Relaxed structures from a DFT study of an O vacancy near the interface of amorphous HfO2 on amorphous InGaZnO4

They can include metastable forms and reference structures, such as a clean host or a free molecule. Learned potentials proposed many of the starting structures, and made any amorphous part.

A reaction's end (Ga20HHf40In20O159Zn20, charge +1), relaxed in r2SCAN:
260
Lattice="11 0 0 0 11 0 0 0 26.3517" pbc="T T T"
O 7.817 1.043 0.059
O 6.012 8.42 0.098
In 1.739 9.387 0.206
O 4.504 5.594 0.364
O 5.145 0.13 0.457
Ga 0.903 4.396 0.731
O 3.402 8.256 0.693
In 9.408 2.238 0.858
Zn 5.232 2.063 0.985
O 10.439 5.671 0.999
O 0.291 8.037 1.17
O 7.587 9.777 1.543
Zn 7.018 7.578 1.557
O 7.157 5.466 1.732
In 4.815 9.602 1.797
O 0.72 10.402 1.822
In 1.898 1.16 1.861
O 1.933 5.504 1.921
In 9.676 9.649 1.855
In 3.749 6.554 1.994
Zn 7.229 0.605 2.083
O 0.925 3.025 2.104
O 3.695 2.273 2.238
O 6.649 2.471 2.309
Ga 8.966 5.525 2.307
O 8.808 7.479 2.318
Ga 0.623 6.76 2.453
O 9.218 0.9 2.646
O 9.25 3.679 2.659
O 5.312 7.765 2.746
O 3.149 10.526 2.746
Zn 2.908 3.863 2.946
Zn 6.177 4.201 2.956
O 5.799 10.883 3.396
O 1.84 7.793 3.454
Ga 1.51 9.834 3.53
O 4.567 5.104 3.585
Zn 4.197 0.976 3.712
O 10.478 5.961 3.699
Zn 8.129 2.464 3.854
In 0.1 3.884 3.885
O 10.324 9.365 3.918
O 1.176 0.763 4.105
O 7.769 5.875 4.502
In 9.14 7.634 4.521
In 10.156 0.433 4.645
O 2.017 4.354 4.597
In 5.921 7.001 4.567
Ga 6.768 10.337 4.847
O 7.252 8.603 4.867
O 6.69 3.258 5.008
O 8.113 0.635 5.246
O 10.135 2.667 5.226
Ga 2.104 7.753 5.304
O 2.126 9.574 5.288
O 3.686 1.826 5.371
O 3.843 7.111 5.393
In 3.769 4.765 5.639
Ga 7.263 4.753 5.913
In 2.054 0.572 6.131
Zn 5.382 2.001 6.126
H 4.112 7.545 6.248
O 5.694 5.685 6.317
O 5.902 10.923 6.368
O 9.675 7.554 6.544
O 10.954 10.715 6.523
O 1.458 7.265 6.922
Zn 0.143 8.802 6.944
Ga 10.56 3.044 6.995
Ga 7.696 0.861 7.119
O 8.309 4.804 7.411
O 10.982 4.763 7.44
Ga 4.915 9.691 7.497
O 0.975 1.921 7.589
O 3.25 4.514 7.588
Ga 9.652 6.1 7.634
O 6.451 2.164 7.693
Zn 5.566 7.248 7.728
O 3.227 10.603 7.669
O 9.157 2.096 7.786
Zn 1.67 5.598 8.008
O 8.491 10.506 8.07
In 10.4 0.386 8.482
O 7.27 7.185 8.701
O 0.604 9.462 8.842
In 7.763 3.402 8.95
Zn 2.007 2.288 9.14
O 5.747 10.346 9.068
O 4.54 6.44 9.216
Ga 2.402 9.996 9.214
Ga 4.188 4.536 9.27
O 10.264 6.67 9.34
In 7.563 9.131 9.281
Zn 5.451 1.305 9.396
O 3.917 2.661 9.504
O 6.073 4.421 10.025
O 2.379 5.405 10.046
O 3.615 8.876 10.003
Ga 10.896 8.318 10.143
O 2.1 0.463 10.225
O 7.133 1.897 10.279
O 10.076 0.906 10.438
In 6.336 6.532 10.542
Ga 3.165 7.117 10.542
O 9.045 3.93 10.551
O 9.269 9.02 10.638
Ga 9.628 5.661 10.773
O 1.328 2.751 10.923
O 1.397 7.863 11.103
O 6.485 8.709 11.106
Ga 4.931 9.813 11.069
O 5.016 0.649 11.288
In 8.282 0.598 11.367
In 3.359 1.826 11.538
Zn 0.648 0.581 11.572
Ga 1.692 4.408 11.604
O 8.181 6.383 11.63
Zn 6.683 3.254 11.713
O 10.998 5.197 11.902
O 4.54 6.706 11.863
O 3.489 3.92 12.073
In 9.84 3.193 12.425
In 8.567 8.4 12.574
O 0.281 9.923 12.566
O 4.234 9.391 12.758
O 7.907 2.13 12.883
Ga 4.446 5.199 12.886
Ga 1.059 8.302 12.98
O 8.068 10.465 13.046
O 6.165 4.482 13.142
O 10.766 1.536 13.196
O 2.619 0.988 13.292
O 10.391 7.455 13.363
O 2.016 6.663 13.456
Zn 5.512 8.218 13.456
O 1.196 3.894 13.573
Zn 7.757 5.739 13.686
O 7.198 7.569 13.85
O 9.393 4.562 13.976
Zn 10.261 10.694 13.951
Hf 0.227 5.689 14.119
Zn 3.286 10.302 14.124
Hf 1.427 2.104 14.449
Hf 7.426 0.948 14.632
O 4.25 5.486 14.713
O 1.852 8.835 14.737
O 5.656 2.238 15.066
Hf 2.99 7.108 15.268
O 4.708 8.189 15.304
Hf 5.673 4.216 15.388
O 8.975 10.867 15.403
O 0.667 0.301 15.518
O 8.435 2.341 15.723
O 7.349 5.179 15.664
O 6.09 10.817 15.723
O 2.882 2.596 15.828
O 1.651 5.622 15.838
O 0.098 2.788 15.921
O 10.199 6 15.898
O 3.354 10.709 16.034
Hf 9.189 4.254 16.189
Hf 4.515 1.246 16.51
Hf 10.011 1.151 16.577
Hf 1.313 9.723 16.698
Hf 5.827 9.026 16.752
O 7.514 8.056 16.921
O 2.398 7.841 17.135
O 10.8 8.258 17.123
O 5.383 4.282 17.326
Hf 0.592 6.403 17.432
Hf 1.764 3.356 17.453
O 10.882 4.335 17.646
O 10.47 10.602 17.843
O 5.081 7.399 17.9
O 5.846 1.465 18.027
O 8.31 4.623 17.963
Hf 6.75 6.109 18.128
Hf 9.041 8.764 18.128
O 3.464 2.277 18.246
O 9.336 2 18.304
O 2.256 10.264 18.336
O 2.113 5.139 18.549
O 5.1 9.917 18.512
O 1.023 1.98 18.639
O 7.962 10.412 18.574
Hf 3.543 8.495 18.99
Hf 5.211 3.217 19.123
O 8.121 7.184 19.18
Hf 9.825 3.811 19.305
O 10.599 6.113 19.319
Hf 9.649 0.452 19.639
Hf 6.299 0.252 19.73
Hf 2.537 0.85 19.657
O 5.846 5.296 19.687
O 1.669 7.771 19.69
O 9.98 8.872 19.986
O 6.832 2.507 20.149
O 4.542 1.276 20.36
Hf 1.4 5.763 20.365
O 0.486 0.175 20.608
O 8.646 4.808 20.564
O 4.269 7.606 20.647
O 2.968 9.927 20.611
O 0.434 4.034 20.73
O 9.66 2.235 20.784
O 4.144 3.845 20.751
O 8.097 0.182 20.929
Hf 9.273 6.738 20.888
Hf 0.798 9.123 21.03
O 2.251 1.998 21.372
O 5.967 9.937 21.445
Hf 4.698 5.723 21.547
Hf 7.535 3.539 21.714
O 0.176 7.026 21.76
O 7.894 7.849 21.843
Hf 0.366 2.256 21.87
O 2.562 5.939 21.986
Hf 4.163 9.242 22.227
Hf 4.112 2.34 22.271
O 6.538 5.225 22.264
Hf 7.882 9.796 22.391
O 2.071 8.689 22.616
O 10.053 9.567 22.58
O 3.998 0.24 22.827
O 6.146 2.414 22.852
O 9.003 5.696 22.89
O 5.069 7.42 23.085
O 4.171 4.297 23.16
O 8.665 2.957 23.301
Hf 1.535 6.954 23.438
O 0.597 0.832 23.459
O 0.362 3.415 23.538
Hf 7.308 6.732 23.547
O 8.494 0.129 24.024
O 7.274 8.756 24.131
O 3.247 2.168 24.274
Hf 9.671 4.465 24.384
Hf 10.381 10.443 24.366
O 6.1 0.297 24.541
O 3.933 9.291 24.53
Hf 7.262 2.015 24.573
O 0.125 6.04 24.664
O 2.971 6.326 24.716
Hf 4.108 0.278 24.842
O 5.953 5.867 24.833
O 0.598 8.665 24.904
Hf 1.156 2.104 25.002
Hf 3.983 4.299 25.11
Hf 4.611 7.424 25.208
O 8.539 6.348 25.305
O 5.564 3.037 25.673
O 8.224 3.607 25.686
Hf 7.253 10.037 25.777
O 10.742 0.874 25.921
Hf 10.188 7.31 25.919
O 10.739 3.402 25.991
O 2.254 3.691 26.013
O 9.3 9.278 25.951
O 2.359 0.446 26.107
Zn 6.805 4.865 26.272

A reaction's end (Ga20HHf40In20O159Zn20, charge +1), relaxed in r2SCAN:
260
Lattice="11 0 0 0 11 0 0 0 26.3517" pbc="T T T"
O 7.81 1.042 0.08
O 6.01 8.382 0.134
In 1.742 9.302 0.222
O 4.475 5.609 0.38
O 5.159 0.067 0.463
Ga 0.837 4.409 0.658
O 3.406 8.202 0.745
In 9.448 2.192 0.852
O 10.334 5.603 0.904
Zn 5.219 2.014 0.982
O 0.278 7.942 1.192
Zn 6.966 7.564 1.641
O 7.566 9.773 1.569
O 7.138 5.457 1.739
In 1.837 1.064 1.826
In 4.801 9.566 1.841
O 0.726 10.298 1.845
O 1.864 5.492 1.875
In 9.661 9.615 1.87
O 0.799 2.938 1.977
Zn 7.234 0.6 2.084
O 3.611 2.168 2.134
In 3.755 6.494 2.091
Ga 8.96 5.531 2.225
O 8.777 7.484 2.331
O 6.556 2.41 2.406
Ga 0.651 6.76 2.549
O 9.248 0.856 2.63
O 9.134 3.653 2.635
Zn 2.766 3.782 2.713
O 5.308 7.741 2.846
O 3.147 10.484 2.797
Zn 6.173 4.218 2.945
O 4.406 4.797 3.386
O 5.766 10.894 3.413
O 1.865 7.77 3.538
O 10.395 5.915 3.647
Ga 1.534 9.753 3.583
Zn 4.185 1.03 3.674
In 10.958 3.797 3.768
Zn 8.04 2.459 3.886
O 10.324 9.351 3.939
O 1.196 0.712 4.107
O 1.834 4.15 4.428
In 9.104 7.645 4.528
In 10.155 0.425 4.627
O 7.591 6.052 4.639
In 5.817 7.255 4.838
Ga 6.767 10.451 4.862
O 6.668 3.394 5.046
O 7.287 8.737 4.951
O 8.107 0.752 5.229
O 10.115 2.639 5.231
O 3.877 6.649 5.223
O 3.711 2.012 5.333
In 3.577 4.457 5.368
Ga 2.443 7.713 5.405
O 2.198 9.536 5.359
Ga 7.32 4.83 5.987
In 2.068 0.61 6.104
Zn 5.412 2.109 6.144
O 5.89 0.086 6.358
O 9.832 7.547 6.487
O 10.99 10.739 6.496
O 5.842 5.749 6.698
Zn 0.313 8.817 6.841
Ga 10.626 3.064 6.964
H 5.011 5.314 7.041
O 1.618 7.29 6.978
Ga 7.744 0.98 7.123
O 3.577 4.6 7.441
O 0.187 4.754 7.395
O 8.491 4.834 7.395
Ga 4.935 9.857 7.479
O 1.039 1.942 7.566
Ga 9.885 6.096 7.57
O 6.509 2.284 7.699
O 3.251 10.742 7.676
O 9.224 2.145 7.804
Zn 5.463 7.504 7.772
Zn 1.898 5.618 7.944
O 8.5 10.57 8.017
In 10.427 0.383 8.452
O 7.204 7.328 8.699
O 0.667 9.496 8.807
In 7.836 3.479 8.96
O 5.776 10.461 9.066
Zn 2.013 2.282 9.162
O 4.535 6.516 9.202
Ga 2.444 10.052 9.207
Ga 4.254 4.569 9.301
O 10.318 6.683 9.313
In 7.596 9.232 9.286
Zn 5.485 1.396 9.419
O 3.928 2.711 9.502
O 6.109 4.495 10.016
O 2.444 5.398 9.983
O 3.662 8.948 10.005
Ga 10.95 8.332 10.086
O 2.138 0.497 10.25
O 7.176 1.973 10.283
O 10.111 0.904 10.41
In 6.363 6.62 10.521
Ga 3.199 7.168 10.515
O 9.105 3.968 10.566
O 9.33 9.033 10.603
Ga 9.668 5.707 10.761
O 1.339 2.783 10.93
O 1.442 7.877 11.076
O 6.527 8.808 11.118
Ga 4.963 9.891 11.09
O 5.054 0.729 11.316
In 8.323 0.666 11.373
Zn 0.665 0.583 11.571
In 3.376 1.875 11.564
Ga 1.716 4.452 11.568
O 8.21 6.428 11.6
Zn 6.725 3.302 11.728
O 4.568 6.753 11.841
O 0.051 5.263 11.887
O 3.497 3.978 12.073
In 9.905 3.233 12.437
In 8.608 8.437 12.544
O 0.317 9.937 12.572
O 4.27 9.445 12.772
O 7.943 2.171 12.893
Ga 4.467 5.258 12.88
Ga 1.09 8.315 12.968
O 8.128 10.503 13.035
O 6.179 4.523 13.133
O 10.783 1.538 13.184
O 2.642 1.017 13.306
O 10.419 7.481 13.361
O 2.049 6.687 13.452
Zn 5.553 8.281 13.473
O 1.174 3.9 13.568
Zn 7.777 5.777 13.681
O 7.237 7.61 13.826
Zn 10.271 10.704 13.948
O 9.412 4.603 13.962
Hf 0.253 5.717 14.12
Zn 3.298 10.327 14.141
Hf 1.432 2.118 14.458
Hf 7.443 0.972 14.633
O 4.269 5.516 14.709
O 1.873 8.853 14.742
O 5.668 2.257 15.058
Hf 3.011 7.134 15.276
O 4.731 8.216 15.309
Hf 5.684 4.236 15.384
O 8.984 10.884 15.407
O 0.677 0.314 15.523
O 7.361 5.195 15.647
O 8.445 2.359 15.725
O 6.106 10.836 15.725
O 2.886 2.618 15.832
O 1.664 5.649 15.831
O 0.099 2.799 15.923
O 10.214 6.017 15.898
O 3.368 10.731 16.049
Hf 9.199 4.274 16.181
Hf 4.528 1.269 16.51
Hf 10.018 1.162 16.586
Hf 1.315 9.732 16.705
Hf 5.84 9.048 16.769
O 7.521 8.066 16.924
O 2.408 7.853 17.141
O 10.809 8.265 17.131
O 5.394 4.279 17.322
Hf 0.602 6.412 17.437
Hf 1.767 3.358 17.464
O 10.886 4.342 17.646
O 10.468 10.605 17.847
O 5.085 7.406 17.899
O 5.844 1.463 18.037
O 8.312 4.633 17.95
Hf 6.744 6.114 18.139
Hf 9.045 8.766 18.137
O 9.331 2 18.31
O 3.467 2.284 18.255
O 2.258 10.264 18.343
O 5.103 9.914 18.534
O 1.025 1.971 18.633
O 2.114 5.145 18.552
O 7.958 10.41 18.583
Hf 3.541 8.496 19
Hf 5.212 3.217 19.132
O 8.11 7.19 19.189
Hf 9.816 3.812 19.301
O 10.589 6.119 19.319
Hf 9.641 0.449 19.648
Hf 6.295 0.247 19.749
Hf 2.538 0.846 19.665
O 5.832 5.295 19.687
O 1.662 7.77 19.692
O 9.976 8.877 19.994
O 6.828 2.5 20.158
O 4.538 1.265 20.372
Hf 1.388 5.763 20.369
O 8.627 4.804 20.548
O 0.479 0.172 20.612
O 2.963 9.918 20.621
O 0.429 4.027 20.714
O 4.262 7.597 20.655
O 9.648 2.236 20.785
O 4.148 3.829 20.765
O 8.094 0.173 20.944
Hf 9.261 6.729 20.896
Hf 0.793 9.119 21.04
O 2.249 1.988 21.381
O 5.961 9.928 21.459
Hf 4.684 5.71 21.561
Hf 7.539 3.53 21.721
O 0.167 7.018 21.762
Hf 0.359 2.252 21.866
O 7.889 7.846 21.857
O 2.552 5.927 21.989
Hf 4.159 9.217 22.241
Hf 4.109 2.323 22.288
O 6.523 5.206 22.267
Hf 7.874 9.79 22.412
O 2.064 8.678 22.625
O 10.045 9.553 22.598
O 3.99 0.215 22.843
O 6.144 2.406 22.862
O 8.979 5.674 22.87
O 5.067 7.395 23.094
O 4.154 4.278 23.174
O 8.669 2.931 23.302
Hf 1.525 6.939 23.447
O 0.572 0.821 23.459
O 0.375 3.411 23.519
Hf 7.278 6.723 23.547
O 8.49 0.118 24.047
O 7.246 8.751 24.147
O 3.242 2.141 24.296
Hf 9.649 4.456 24.376
Hf 10.373 10.425 24.386
O 3.929 9.255 24.55
O 6.093 0.29 24.557
Hf 7.259 2.002 24.582
O 0.11 6.021 24.66
O 2.957 6.314 24.719
O 5.927 5.836 24.841
Hf 4.096 0.24 24.857
O 0.584 8.635 24.918
Hf 1.157 2.086 24.986
Hf 3.975 4.294 25.125
O 8.513 6.346 25.272
Hf 4.6 7.394 25.258
O 5.552 3.026 25.701
O 8.201 3.605 25.675
Hf 7.222 10.019 25.804
O 10.763 0.841 25.945
O 10.711 3.363 25.924
Hf 10.162 7.289 25.918
O 2.229 3.7 25.999
O 9.286 9.262 25.975
O 2.345 0.37 26.094
Zn 6.788 4.846 26.276

A reaction's end (Ga20HHf40In20O159Zn20, charge +1), relaxed in r2SCAN:
260
Lattice="11 0 0 0 11 0 0 0 26.3517" pbc="T T T"
O 7.841 1.027 0.044
O 6.035 8.393 0.086
In 1.762 9.351 0.246
O 4.532 5.554 0.342
O 5.186 0.092 0.434
Ga 0.917 4.409 0.743
O 3.424 8.203 0.7
In 9.427 2.226 0.842
O 10.432 5.64 0.946
Zn 5.242 2.031 0.967
O 0.307 7.997 1.207
Zn 7.024 7.52 1.536
O 7.603 9.765 1.534
O 7.188 5.433 1.703
In 1.894 1.137 1.819
In 4.862 9.555 1.774
In 9.689 9.604 1.871
O 0.736 10.366 1.86
O 1.925 5.531 1.974
In 3.799 6.475 1.993
Zn 7.245 0.583 2.07
O 0.948 3.014 2.089
O 3.701 2.22 2.202
O 6.661 2.44 2.28
Ga 9.007 5.519 2.252
O 8.803 7.461 2.302
O 9.27 3.672 2.626
Ga 0.677 6.812 2.568
O 9.226 0.916 2.652
O 5.343 7.717 2.725
O 3.193 10.517 2.671
Zn 6.211 4.175 2.92
Zn 2.932 3.787 2.974
O 5.821 10.846 3.387
O 4.566 4.987 3.519
O 1.777 7.894 3.608
Ga 1.647 9.843 3.559
Zn 4.218 0.943 3.688
O 10.459 5.945 3.685
Zn 8.175 2.428 3.8
In 0.094 3.87 3.857
O 10.182 9.356 3.951
O 1.189 0.719 4.098
O 7.714 5.884 4.502
In 9.072 7.617 4.525
In 10.162 0.395 4.633
O 1.996 4.215 4.612
In 5.833 6.976 4.602
Ga 6.776 10.312 4.846
O 6.782 3.204 4.979
O 7.17 8.561 4.98
O 10.149 2.645 5.217
O 8.124 0.59 5.258
O 3.72 1.82 5.341
O 3.882 6.924 5.339
O 2.442 9.694 5.293
Ga 2.382 7.878 5.445
In 3.693 4.82 5.631
Ga 7.308 4.708 5.881
In 2.06 0.645 6.117
Zn 5.426 2.086 6.051
O 5.701 5.502 6.343
O 5.879 10.985 6.325
O 9.681 7.539 6.537
O 0.006 10.69 6.506
Zn 0.137 8.785 6.929
Ga 10.568 3.06 6.976
O 1.527 7.375 6.982
Ga 7.708 0.9 7.102
H 4.905 8.464 7.078
O 0.011 4.778 7.422
O 8.326 4.811 7.405
Ga 4.835 10.009 7.516
O 0.961 1.927 7.596
O 3.212 4.512 7.608
Ga 9.678 6.09 7.62
O 6.445 2.183 7.68
Zn 5.53 6.912 7.679
O 9.159 2.115 7.776
O 3.159 10.742 7.76
Zn 1.686 5.665 7.991
O 8.475 10.523 8.052
In 10.391 0.388 8.457
O 7.172 7.226 8.665
In 7.747 3.423 8.938
O 0.569 9.487 8.859
O 5.752 10.396 9.051
Zn 1.973 2.299 9.16
O 4.48 6.448 9.222
Ga 4.136 4.537 9.288
O 10.232 6.678 9.341
In 7.538 9.148 9.259
Ga 2.345 10.01 9.271
Zn 5.438 1.362 9.424
O 3.887 2.667 9.533
O 6.047 4.456 10.007
O 3.608 8.896 9.985
O 2.35 5.424 10.075
Ga 10.86 8.328 10.14
O 2.067 0.476 10.281
O 7.114 1.932 10.284
O 10.046 0.913 10.417
In 6.299 6.568 10.542
O 8.996 3.95 10.571
Ga 3.129 7.138 10.552
O 9.231 9.026 10.625
Ga 9.594 5.676 10.78
O 1.293 2.775 10.934
O 1.377 7.903 11.096
O 6.453 8.738 11.084
Ga 4.898 9.824 11.093
O 4.99 0.653 11.287
In 8.263 0.624 11.367
Zn 0.597 0.595 11.58
In 3.334 1.837 11.561
Ga 1.668 4.428 11.618
O 8.147 6.417 11.619
Zn 6.707 3.309 11.708
O 10.967 5.216 11.906
O 4.515 6.725 11.86
O 3.466 3.93 12.089
In 9.836 3.213 12.436
In 8.551 8.429 12.574
O 0.229 9.925 12.561
O 4.201 9.392 12.77
O 7.902 2.153 12.882
Ga 4.432 5.215 12.884
Ga 1.034 8.318 12.984
O 8.01 10.483 13.033
O 6.156 4.512 13.138
O 10.751 1.544 13.198
O 2.609 1 13.315
O 1.994 6.678 13.445
O 10.366 7.469 13.366
Zn 5.498 8.242 13.477
O 1.163 3.907 13.577
Zn 7.742 5.766 13.702
O 7.186 7.596 13.852
O 9.37 4.583 13.982
Zn 10.26 10.703 13.971
Hf 0.205 5.708 14.126
Zn 3.268 10.314 14.142
Hf 1.41 2.118 14.461
Hf 7.403 0.959 14.625
O 4.238 5.505 14.71
O 1.833 8.85 14.733
O 5.639 2.249 15.058
Hf 2.975 7.125 15.262
O 4.694 8.207 15.313
Hf 5.658 4.228 15.389
O 8.952 10.87 15.393
O 0.651 0.308 15.515
O 8.414 2.347 15.722
O 7.332 5.194 15.676
O 6.073 10.824 15.719
O 2.865 2.61 15.834
O 1.637 5.643 15.826
O 0.071 2.788 15.924
O 10.185 6.008 15.908
O 3.334 10.725 16.046
Hf 9.18 4.256 16.192
Hf 4.51 1.255 16.514
Hf 9.986 1.152 16.574
Hf 1.303 9.734 16.709
Hf 5.829 9.031 16.761
O 7.515 8.057 16.923
O 2.392 7.851 17.131
O 10.797 8.26 17.126
O 5.367 4.272 17.322
Hf 0.591 6.408 17.437
Hf 1.762 3.355 17.469
O 10.884 4.339 17.643
O 10.474 10.606 17.834
O 5.084 7.401 17.897
O 5.846 1.462 18.025
O 8.308 4.617 17.963
Hf 6.757 6.111 18.123
Hf 9.041 8.762 18.135
O 3.463 2.27 18.25
O 9.334 1.997 18.305
O 2.25 10.265 18.345
O 2.116 5.141 18.544
O 5.102 9.918 18.515
O 7.965 10.414 18.571
O 1.02 1.988 18.661
Hf 3.544 8.495 18.994
Hf 5.218 3.212 19.124
O 8.127 7.179 19.18
Hf 9.836 3.802 19.305
O 10.604 6.114 19.319
Hf 9.663 0.446 19.642
Hf 6.31 0.252 19.735
Hf 2.543 0.846 19.668
O 5.849 5.293 19.678
O 1.673 7.769 19.689
O 9.986 8.888 19.984
O 6.841 2.498 20.146
O 4.55 1.27 20.362
Hf 1.409 5.762 20.368
O 0.497 0.173 20.614
O 8.649 4.798 20.55
O 4.278 7.603 20.642
O 2.981 9.923 20.612
O 4.151 3.837 20.747
O 0.439 4.035 20.73
O 9.669 2.23 20.783
O 8.113 0.177 20.931
Hf 9.285 6.719 20.891
Hf 0.803 9.12 21.04
O 2.26 1.995 21.38
O 5.984 9.931 21.445
Hf 4.712 5.716 21.544
Hf 7.554 3.527 21.714
O 0.189 7.019 21.758
O 7.915 7.842 21.839
Hf 0.374 2.253 21.875
O 2.576 5.934 21.983
Hf 4.179 9.231 22.226
Hf 4.127 2.332 22.272
O 6.553 5.214 22.254
Hf 7.904 9.786 22.393
O 2.085 8.684 22.618
O 10.085 9.551 22.587
O 4.007 0.231 22.827
O 6.163 2.404 22.845
O 9.019 5.674 22.875
O 5.084 7.404 23.074
O 4.185 4.286 23.151
O 8.689 2.943 23.297
Hf 1.553 6.947 23.442
O 0.604 0.829 23.462
O 0.387 3.413 23.537
Hf 7.331 6.72 23.542
O 8.525 0.11 24.023
O 7.292 8.744 24.124
O 3.266 2.163 24.285
Hf 9.691 4.458 24.389
Hf 10.41 10.425 24.38
O 6.124 0.28 24.52
O 3.965 9.271 24.523
Hf 7.284 1.997 24.565
O 0.142 6.031 24.652
O 2.988 6.306 24.709
Hf 4.13 0.256 24.839
O 5.978 5.854 24.82
O 0.631 8.646 24.927
Hf 1.174 2.099 25.002
Hf 3.992 4.271 25.101
Hf 4.63 7.4 25.2
O 8.564 6.344 25.282
O 5.584 3.014 25.66
O 8.243 3.591 25.677
Hf 7.274 10.023 25.772
O 10.774 0.859 25.935
Hf 10.213 7.288 25.93
O 10.764 3.387 25.983
O 2.265 3.697 26.02
O 9.325 9.26 25.956
O 2.376 0.411 26.094
Zn 6.804 4.826 26.256
